Relaxed point defects in Y2Si2O7 (P21/c)

Each is one defect in a periodic cell, named by the atoms that it adds and removes. Nearby atoms may have rearranged, and its site needn't be the most stable one. Unless it was free, the lattice is the bulk crystal's, which may come from another functional.

One interstitial Co atom (CoO56Si16Y16, charge +3), loosely relaxed in HSE06:
89
Lattice="-8.8136 0 -5.5542 0 -10.8518 0 -1.1763 0 11.1256" pbc="T T T"
O -7.768 -4.998 -4.7
O -8.395 -8.778 -4.098
O -5.7 -10.291 -3.493
Si -8.466 -4.175 -3.474
Y -6.186 -1.585 -3.331
O -6.13 -7.455 -2.985
O -7.31 -3.432 -2.61
Y -7.281 -9.237 -2.202
O -7.707 -0.577 -2.073
Si -5.082 -6.665 -2.044
O -5.083 -2.197 -1.471
O -8.575 -7.561 -1.426
O -3.947 -7.623 -1.401
O -5.887 -5.883 -0.843
O -1.371 -5.937 -0.76
Si -8.588 -1.152 -0.832
Si -3.969 -1.206 -0.795
Y -1.833 -3.774 -0.465
Y -6.426 -3.745 -0.525
O -1.73 -8.873 -0.196
O -6.421 -8.834 -0.172
O -9.268 -10.735 -0.091
O -0.091 -0.075 0.026
O -4.745 -0.028 0.015
O -7.643 -1.962 0.212
O -3.017 -2.016 0.256
Y -2.927 -7.084 0.503
Y -7.576 -7.046 0.505
O -8.245 -4.832 0.655
Si -0.765 -9.68 0.825
Si -5.428 -9.637 0.826
O -3.45 -4.965 1.113
O -4.269 -8.665 1.41
O -8.972 -8.62 1.406
O -5.413 -3.235 1.452
O -0.808 -3.22 1.452
Si -8.967 -4.213 2.001
O -6.293 -10.27 2.07
O -1.65 -10.308 2.052
Si -4.344 -4.185 2.199
Y -6.829 -1.584 2.24
Y -2.128 -1.566 2.286
O -1.942 -7.369 2.533
O -6.717 -7.202 2.588
O -9.637 -5.386 2.9
O -7.928 -3.433 2.956
O -0.449 -5.17 3.133
Y -7.907 -9.165 3.305
Y -3.193 -9.114 3.289
O -5.21 -5.011 3.392
O -3.378 -3.456 3.364
Si -0.998 -6.666 3.631
O -8.408 -0.531 3.572
O -3.68 -0.442 3.577
Si -5.83 -6.554 3.772
O -5.623 -2.195 4.121
O -0.947 -2.106 4.124
O -9.313 -7.616 4.228
O -4.579 -7.482 4.191
Si -4.556 -1.092 4.745
Si -9.286 -1.214 4.774
O -1.839 -6.171 4.928
Co -4.6 -3.571 4.888
O -6.752 -6.055 5.014
Y -7.538 -3.967 5.035
Y -1.721 -3.987 4.978
O -2.326 -8.886 5.339
O -7.018 -8.891 5.353
O -3.676 -2.15 5.677
O -5.326 -0.051 5.661
O -8.283 -2.012 5.79
Y -3.481 -7.126 6.114
O -3.767 -4.804 6.114
Y -8.297 -7.181 6.174
Si -1.278 -9.626 6.336
Si -6.035 -9.621 6.411
O -5.807 -3.503 6.444
O -4.838 -8.701 6.98
O -1.308 -3.225 6.979
Si -4.735 -4.335 7.407
O -2.135 -10.368 7.523
Y -2.676 -1.665 7.846
O -2.602 -7.38 8.134
O -5.46 -5.597 8.086
O -3.897 -3.498 8.492
Y -3.74 -9.227 8.873
O -4.232 -0.565 9.134
Si -1.63 -6.62 9.183
O -1.59 -2.251 9.721

One interstitial Co atom (CoO56Si16Y16, charge +2, atomic moments summing to 2.9 μB), relaxed in HSE06:
89
Lattice="-8.8136 0 -5.5542 0 -10.8518 0 -1.1763 0 11.1256" pbc="T T T"
O -7.696 -4.986 -4.663
O -8.396 -8.702 -4.131
O -5.714 -10.288 -3.511
Si -8.462 -4.173 -3.463
Y -6.147 -1.608 -3.295
O -6.145 -7.417 -2.982
O -7.358 -3.407 -2.556
Y -7.304 -9.204 -2.232
Si -5.124 -6.651 -1.985
O -7.685 -0.53 -2.007
O -8.653 -7.555 -1.4
O -3.988 -7.634 -1.372
O -5.094 -2.196 -1.405
O -1.321 -5.955 -0.75
O -5.962 -5.925 -0.771
Si -3.961 -1.205 -0.785
Si -8.575 -1.137 -0.795
Y -6.456 -3.753 -0.524
Y -1.805 -3.777 -0.513
O -1.744 -8.861 -0.205
O -6.441 -8.845 -0.185
O -9.336 -10.775 -0.041
O -4.708 -10.849 0.009
O -0.074 -0.003 -0.018
O -2.981 -1.99 0.25
O -7.644 -1.956 0.257
Y -7.612 -7.055 0.509
Y -2.91 -7.092 0.498
O -8.212 -4.828 0.685
Si -5.436 -9.633 0.817
Si -0.755 -9.638 0.815
O -3.408 -4.917 0.827
O -4.285 -8.66 1.423
O -8.988 -8.634 1.413
O -5.391 -3.234 1.403
O -0.773 -3.222 1.412
O -6.299 -10.296 2.046
O -1.619 -10.287 2.049
Si -8.938 -4.224 2.034
Si -4.247 -4.205 1.995
Y -6.783 -1.62 2.29
Y -2.096 -1.579 2.268
O -6.736 -7.299 2.575
O -2.015 -7.346 2.566
O -9.648 -5.424 2.858
O -7.901 -3.474 3.018
O -5.03 -5.226 3.063
O -0.469 -5.167 3.121
O -3.262 -3.475 3.113
Y -7.911 -9.197 3.291
Y -3.215 -9.162 3.307
O -3.731 -0.516 3.549
O -8.378 -0.545 3.569
Si -5.785 -6.596 3.671
Si -1.059 -6.628 3.651
O -0.905 -2.1 4.111
O -9.283 -7.625 4.22
O -4.599 -7.554 4.206
O -5.662 -2.266 4.221
Co -4.558 -3.852 4.631
Si -9.292 -1.184 4.769
Si -4.51 -1.206 4.793
O -1.915 -6.073 4.926
O -6.656 -5.948 4.899
Y -1.766 -3.871 5.014
Y -7.458 -3.846 5.153
O -6.985 -8.913 5.33
O -2.341 -8.873 5.349
O -3.498 -2.144 5.675
O -5.276 -0.111 5.693
O -8.319 -1.948 5.83
Y -8.218 -7.148 6.126
Y -3.52 -7.099 6.135
O -3.985 -4.834 6.214
Si -6.014 -9.666 6.391
Si -1.312 -9.624 6.358
O -6.035 -3.329 6.845
O -4.851 -8.707 6.977
O -1.269 -3.223 7.016
Si -4.861 -4.242 7.509
O -2.163 -10.342 7.562
Y -2.69 -1.662 7.812
O -2.612 -7.403 8.147
O -5.511 -5.522 8.253
O -3.876 -3.467 8.531
Y -3.774 -9.232 8.874
O -4.264 -0.568 9.111
Si -1.617 -6.643 9.177
O -1.587 -2.21 9.709

One interstitial Co atom (CoO56Si16Y16, charge +1, atomic moments summing to 2 μB), relaxed in HSE06:
89
Lattice="-8.8136 0 -5.5542 0 -10.8518 0 -1.1763 0 11.1256" pbc="T T T"
O -8.81 -0.004 -5.537
O -8.41 -8.657 -4.133
Si -8.364 -4.199 -3.579
O -5.791 -10.317 -3.523
Y -6.212 -1.641 -3.289
O -6.162 -7.434 -2.981
O -7.368 -3.443 -2.548
Y -7.358 -9.227 -2.24
Si -5.085 -6.67 -2.04
O -7.804 -0.552 -2.021
O -3.956 -7.631 -1.382
O -5.116 -2.159 -1.396
O -8.692 -7.551 -1.297
O -1.292 -5.95 -0.787
O -5.882 -5.896 -0.836
Si -8.67 -1.193 -0.795
Si -3.951 -1.21 -0.788
Y -1.781 -3.774 -0.486
Y -6.475 -3.728 -0.515
O -6.397 -8.887 -0.225
O -1.727 -8.869 -0.219
O -4.657 -0.001 0.038
O -2.953 -1.987 0.227
O -7.678 -1.941 0.249
Y -2.904 -7.07 0.518
Y -7.383 -7.022 0.489
O -8.025 -4.861 0.735
Si -5.413 -9.652 0.822
Si -0.738 -9.643 0.812
O -3.384 -4.887 0.77
O -8.999 -8.663 1.42
O -4.285 -8.648 1.428
O -5.4 -3.223 1.381
O -0.702 -3.22 1.385
O -6.302 -10.299 2.035
O -1.603 -10.288 2.041
Si -8.919 -4.226 1.956
Si -4.253 -4.204 1.98
Y -6.778 -1.641 2.292
Y -2.086 -1.622 2.273
O -6.757 -7.384 2.579
O -2.014 -7.399 2.572
O -9.669 -5.521 2.646
O -5.021 -5.413 2.767
O -0.3 -5.406 2.774
O -7.949 -3.489 3.022
O -3.253 -3.437 3
Y -7.903 -9.218 3.312
Y -3.193 -9.187 3.33
Si -5.741 -6.621 3.578
Si -1.023 -6.609 3.577
O -8.392 -0.545 3.551
O -3.695 -0.515 3.568
O -9.283 -7.606 4.198
O -4.596 -7.614 4.162
O -5.695 -2.19 4.177
O -1.009 -2.163 4.163
O -1.903 -5.944 4.809
Si -9.25 -1.214 4.778
Si -4.555 -1.201 4.782
O -6.525 -5.995 4.876
Y -2.365 -3.746 5.034
Y -7.06 -3.784 5.068
O -7.046 -8.871 5.357
O -2.357 -8.774 5.424
O -0.607 -10.791 5.494
O -5.333 -0.021 5.595
O -8.241 -1.988 5.786
O -3.545 -1.954 5.805
Y -8.229 -7.071 6.105
Y -3.931 -6.988 6.154
O -3.993 -4.772 6.231
O -8.688 -4.881 6.324
Si -6.091 -9.679 6.39
Si -1.354 -9.655 6.369
Co -1.317 -7.025 6.391
O -1.278 -3.26 6.943
O -4.946 -8.719 7.032
O -6.039 -3.271 7
Si -4.835 -4.216 7.514
O -2.178 -10.337 7.595
Y -2.665 -1.673 7.846
O -2.608 -7.399 8.082
O -5.441 -5.637 8.1
O -3.862 -3.492 8.584
Y -3.772 -9.247 8.878
Si -1.614 -6.637 9.141
O -4.266 -0.555 9.108
O -1.59 -2.188 9.731

One interstitial Co atom (CoO56Si16Y16, atomic moments summing to 1.1 μB), relaxed in HSE06:
89
Lattice="-8.8136 0 -5.5542 0 -10.8518 0 -1.1763 0 11.1256" pbc="T T T"
O -8.4 -8.666 -4.157
Si -8.347 -4.231 -3.584
O -5.724 -10.329 -3.544
Y -6.215 -1.648 -3.279
O -6.146 -7.406 -2.999
O -9.071 -5.485 -2.833
O -7.364 -3.47 -2.54
Y -7.315 -9.228 -2.269
Si -5.147 -6.624 -1.987
O -7.827 -0.551 -2.021
O -8.684 -7.657 -1.416
O -3.979 -7.59 -1.397
O -5.093 -2.173 -1.401
O -6 -5.954 -0.763
Si -8.67 -1.214 -0.78
Si -3.955 -1.197 -0.774
O -1.309 -5.96 -0.739
Y -6.452 -3.762 -0.496
Y -1.783 -3.766 -0.51
O -6.445 -8.9 -0.23
O -1.734 -8.854 -0.232
O -4.721 -0.036 0.066
O -2.942 -1.975 0.231
O -7.63 -1.939 0.235
Y -7.63 -7.068 0.502
Y -2.942 -7.057 0.511
Si -5.449 -9.638 0.812
Si -0.74 -9.637 0.79
O -3.39 -4.867 0.76
O -8.057 -4.795 0.782
O -8.967 -8.734 1.391
O -4.288 -8.658 1.384
O -0.695 -3.259 1.383
O -5.379 -3.215 1.397
O -1.604 -10.318 2.003
Si -4.24 -4.208 1.997
Si -8.932 -4.112 1.998
O -6.291 -10.272 2.065
Y -2.06 -1.663 2.293
Y -6.739 -1.611 2.281
O -6.778 -7.389 2.546
O -2.035 -7.435 2.523
O -5.012 -5.424 2.762
O -9.669 -5.344 2.85
O -3.232 -3.472 3.033
O -7.915 -3.401 3.038
Y -7.925 -9.21 3.293
Y -3.217 -9.23 3.278
Si -1.004 -6.687 3.519
Si -5.759 -6.635 3.549
O -3.666 -0.563 3.541
O -8.383 -0.545 3.538
O -4.61 -7.635 4.114
O -9.28 -7.589 4.194
O -5.683 -2.175 4.179
O -0.982 -2.222 4.174
O -1.89 -6.006 4.733
O -6.578 -5.986 4.811
Si -9.237 -1.206 4.768
Si -4.529 -1.204 4.776
Y -7.028 -3.779 5.064
Y -2.36 -3.775 5.123
O -7.041 -8.873 5.35
O -2.377 -8.868 5.335
O -5.268 -10.825 5.547
O -0.658 -0.02 5.535
O -9.974 -10.831 5.55
O -8.24 -1.975 5.791
O -3.538 -1.958 5.814
Y -3.672 -7.071 6.031
Y -8.2 -7.064 6.093
Si -1.354 -9.636 6.338
O -8.651 -4.869 6.311
O -4.079 -4.843 6.252
Si -6.045 -9.654 6.363
Co -1.302 -6.085 6.563
O -4.907 -8.673 6.99
O -6.012 -3.204 6.976
O -1.239 -3.084 6.986
Si -4.856 -4.194 7.537
O -2.21 -10.269 7.589
Y -2.671 -1.597 7.856
O -2.572 -7.313 8.069
O -5.581 -5.426 8.32
O -3.821 -3.454 8.546
Y -3.777 -9.182 8.853
O -4.275 -0.497 9.143
Si -1.611 -6.604 9.179
O -1.591 -2.173 9.738

One interstitial Co atom (CoO56Si16Y16, charge -1), relaxed in HSE06:
89
Lattice="-8.8136 0 -5.5542 0 -10.8518 0 -1.1763 0 11.1256" pbc="T T T"
O -8.403 -8.672 -4.165
Si -8.333 -4.233 -3.588
O -5.713 -10.326 -3.544
Y -6.214 -1.643 -3.272
O -6.151 -7.402 -3.024
O -9.031 -5.528 -2.892
O -7.364 -3.473 -2.532
Y -7.315 -9.215 -2.265
Si -5.165 -6.628 -1.995
O -7.821 -0.541 -2.023
O -8.7 -7.675 -1.439
O -4.029 -7.611 -1.377
O -5.086 -2.166 -1.395
O -6.031 -5.957 -0.79
Si -8.653 -1.208 -0.775
Si -3.948 -1.197 -0.767
O -1.273 -5.938 -0.749
Y -6.404 -3.766 -0.488
Y -1.785 -3.765 -0.502
O -6.475 -8.9 -0.221
O -1.755 -8.879 -0.218
O -4.696 -10.841 0.019
O -0.002 -0.003 0.018
O -7.597 -1.934 0.217
O -2.947 -1.97 0.25
Y -2.942 -7.067 0.49
Y -7.689 -7.01 0.507
Si -5.464 -9.634 0.806
Si -0.754 -9.644 0.808
O -3.41 -4.873 0.759
O -7.817 -4.743 0.898
O -8.986 -8.72 1.416
O -4.308 -8.655 1.394
O -0.692 -3.266 1.392
O -5.356 -3.181 1.42
Si -8.935 -4.143 1.948
O -6.294 -10.313 2.047
O -1.609 -10.317 2.03
Si -4.237 -4.201 2.013
Y -6.799 -1.65 2.297
Y -2.061 -1.662 2.312
O -2.018 -7.465 2.47
O -6.751 -7.402 2.547
O -5.014 -5.405 2.787
O -3.213 -3.47 3.032
O -7.994 -3.433 3.097
Y -7.909 -9.201 3.284
Y -3.231 -9.209 3.295
Si -1.003 -6.697 3.476
Si -5.748 -6.636 3.565
O -3.662 -0.554 3.55
O -8.402 -0.537 3.557
O -9.277 -7.584 4.171
O -4.594 -7.613 4.152
O -5.685 -2.174 4.176
O -0.971 -2.204 4.179
O -1.947 -6.004 4.613
O -6.614 -5.988 4.796
Si -9.247 -1.21 4.787
Si -4.533 -1.2 4.777
Y -7.017 -3.789 5.063
Y -2.334 -3.784 5.15
O -2.357 -8.889 5.335
O -7.056 -8.869 5.352
O -5.291 -10.818 5.524
O -0.618 -0.019 5.567
O -8.234 -1.97 5.802
O -3.55 -1.944 5.828
Y -8.225 -7.056 6.074
Y -3.547 -7.046 6.096
O -4.115 -4.835 6.241
O -8.629 -4.848 6.303
Si -6.043 -9.64 6.357
Si -1.35 -9.644 6.358
Co -1.247 -5.877 6.364
O -4.902 -8.678 6.984
O -6.02 -3.199 7
O -1.172 -2.998 6.997
Si -4.86 -4.196 7.541
O -2.22 -10.286 7.591
Y -2.653 -1.602 7.854
O -2.699 -7.443 8.22
O -0.914 -5.439 8.248
O -5.573 -5.424 8.344
O -3.809 -3.47 8.546
Y -3.842 -9.217 8.866
Si -1.644 -6.642 9.137
O -4.261 -0.545 9.136
O -1.605 -2.174 9.765

One interstitial Co atom (CoO56Si16Y16, charge -2, atomic moments summing to 1 μB), relaxed in HSE06:
89
Lattice="-8.8136 0 -5.5542 0 -10.8518 0 -1.1763 0 11.1256" pbc="T T T"
O -7.418 -5.133 -4.228
O -8.429 -8.68 -4.119
O -5.838 -10.381 -3.586
Y -6.197 -1.701 -3.368
Si -8.416 -4.242 -3.335
O -6.12 -7.559 -2.97
O -7.433 -3.328 -2.425
Y -7.366 -9.271 -2.235
O -7.806 -0.587 -2.124
Si -5.093 -6.717 -2.044
O -5.042 -2.127 -1.494
O -3.978 -7.694 -1.402
O -8.683 -7.573 -1.41
O -1.521 -6.105 -0.851
Si -8.632 -1.199 -0.853
O -5.89 -5.947 -0.845
Si -3.892 -1.177 -0.845
Y -1.609 -3.868 -0.562
Y -6.316 -3.734 -0.56
O -6.465 -8.874 -0.231
O -1.766 -8.904 -0.197
O -9.301 -10.731 -0.142
O -4.698 -0.026 -0.002
O -2.895 -1.972 0.166
O -7.594 -1.9 0.172
Y -2.952 -7.081 0.48
Y -7.614 -6.956 0.459
O -7.946 -4.721 0.455
O -3.363 -4.87 0.737
Si -5.468 -9.664 0.776
Si -0.753 -9.651 0.805
O -9.031 -8.596 1.327
O -4.315 -8.69 1.375
O -0.67 -3.31 1.406
O -5.334 -3.204 1.373
Si -8.941 -4.358 1.755
O -1.61 -10.35 2.021
O -6.343 -10.307 2.001
Si -4.229 -4.232 1.962
Y -2.099 -1.698 2.24
Y -6.811 -1.692 2.252
O -6.808 -7.371 2.507
O -2.065 -7.361 2.594
O -4.998 -5.472 2.701
O -7.911 -3.569 2.8
O -3.238 -3.498 3.015
Y -3.248 -9.278 3.247
Y -7.988 -9.174 3.238
O -0.56 -5.189 3.171
Si -5.762 -6.66 3.513
O -3.79 -0.62 3.504
O -8.38 -0.532 3.526
Si -1.116 -6.648 3.696
O -4.656 -7.719 4.039
O -5.788 -2.313 4.135
O -1.027 -2.136 4.151
O -9.247 -7.567 4.292
O -9.443 -4.851 4.55
Si -4.624 -1.353 4.725
Si -9.277 -1.18 4.725
O -6.53 -6.033 4.82
O -1.952 -6.158 5.024
Y -7.42 -3.93 4.969
Y -2.283 -3.866 5.022
O -2.406 -8.95 5.248
O -7.052 -8.976 5.283
O -9.966 -10.819 5.553
O -5.389 -0.198 5.601
O -3.567 -2.082 5.718
O -8.327 -2.019 5.739
Y -3.801 -7.13 6.026
Y -8.153 -7.132 6.147
O -3.942 -4.869 6.231
Si -6.107 -9.782 6.33
Si -1.337 -9.617 6.269
O -4.959 -8.829 6.933
O -6.084 -3.371 6.896
O -1.243 -3.182 6.87
Co -1.419 -6.224 7.291
Si -4.855 -4.277 7.449
O -2.098 -10.384 7.498
O -2.727 -7.553 7.765
Y -2.695 -1.685 7.762
O -5.5 -5.637 8.123
O -3.881 -3.512 8.516
Y -3.666 -9.132 8.779
O -4.22 -0.499 9.063
Si -1.275 -6.202 9.408
O -1.63 -2.106 9.658

One interstitial Co atom (CoO56Si16Y16, charge -3), relaxed in HSE06:
89
Lattice="-8.8136 0 -5.5542 0 -10.8518 0 -1.1763 0 11.1256" pbc="T T T"
O -7.388 -5.128 -4.212
O -8.437 -8.69 -4.106
O -5.817 -10.371 -3.564
Y -6.199 -1.69 -3.362
Si -8.404 -4.245 -3.333
O -6.128 -7.551 -2.979
O -7.429 -3.321 -2.423
Y -7.356 -9.25 -2.208
O -7.823 -0.577 -2.144
Si -5.109 -6.71 -2.041
O -5.03 -2.11 -1.497
O -3.978 -7.686 -1.416
O -8.698 -7.581 -1.398
O -1.513 -6.127 -0.878
Si -8.633 -1.224 -0.874
O -5.898 -5.94 -0.843
Si -3.883 -1.166 -0.833
Y -1.59 -3.901 -0.584
Y -6.293 -3.741 -0.563
O -9.374 -10.796 -0.18
O -6.475 -8.888 -0.215
O -1.764 -8.911 -0.193
O -4.69 -0.029 0.025
O -7.554 -1.871 0.143
O -2.891 -1.985 0.168
O -7.939 -4.646 0.443
Y -2.949 -7.084 0.461
Y -7.762 -6.914 0.543
O -3.352 -4.878 0.75
Si -5.473 -9.663 0.791
Si -0.758 -9.662 0.815
O -8.969 -8.741 1.321
O -4.31 -8.688 1.377
O -0.663 -3.328 1.396
O -5.322 -3.21 1.386
Si -9.004 -4.323 1.728
O -1.623 -10.368 2.018
O -6.316 -10.322 2.031
Si -4.219 -4.242 1.982
Y -6.838 -1.712 2.246
Y -2.108 -1.729 2.253
O -6.798 -7.391 2.511
O -2.063 -7.369 2.578
O -5.006 -5.479 2.703
O -7.94 -3.568 2.807
O -3.227 -3.523 3.042
Y -3.25 -9.282 3.248
Y -7.979 -9.181 3.245
O -0.54 -5.211 3.153
Si -5.763 -6.67 3.518
O -3.777 -0.624 3.519
O -8.394 -0.538 3.528
Si -1.12 -6.654 3.684
O -4.649 -7.717 4.052
O -5.797 -2.297 4.134
O -1.001 -2.19 4.123
O -9.255 -7.585 4.276
O -9.43 -4.891 4.584
Si -4.627 -1.351 4.732
Si -9.283 -1.189 4.73
O -6.549 -6.041 4.812
O -1.967 -6.157 4.999
Y -7.431 -3.939 4.96
Y -2.256 -3.878 5.111
O -2.392 -8.952 5.239
O -7.05 -8.968 5.307
O -9.966 -10.824 5.559
O -5.384 -0.184 5.608
O -3.58 -2.081 5.731
O -8.33 -2.021 5.744
Y -3.767 -7.112 6.034
Y -8.187 -7.126 6.126
O -4.021 -4.857 6.177
Si -6.094 -9.766 6.348
Si -1.34 -9.655 6.257
O -4.939 -8.814 6.94
O -6.109 -3.355 6.908
O -1.183 -3 6.859
Co -1.401 -6.125 7.235
Si -4.875 -4.271 7.435
O -2.131 -10.388 7.487
O -2.649 -7.544 7.733
Y -2.704 -1.672 7.768
O -5.508 -5.628 8.128
O -3.885 -3.513 8.493
Y -3.629 -9.097 8.766
O -4.208 -0.466 9.092
Si -1.26 -6.201 9.328
O -1.638 -2.115 9.672
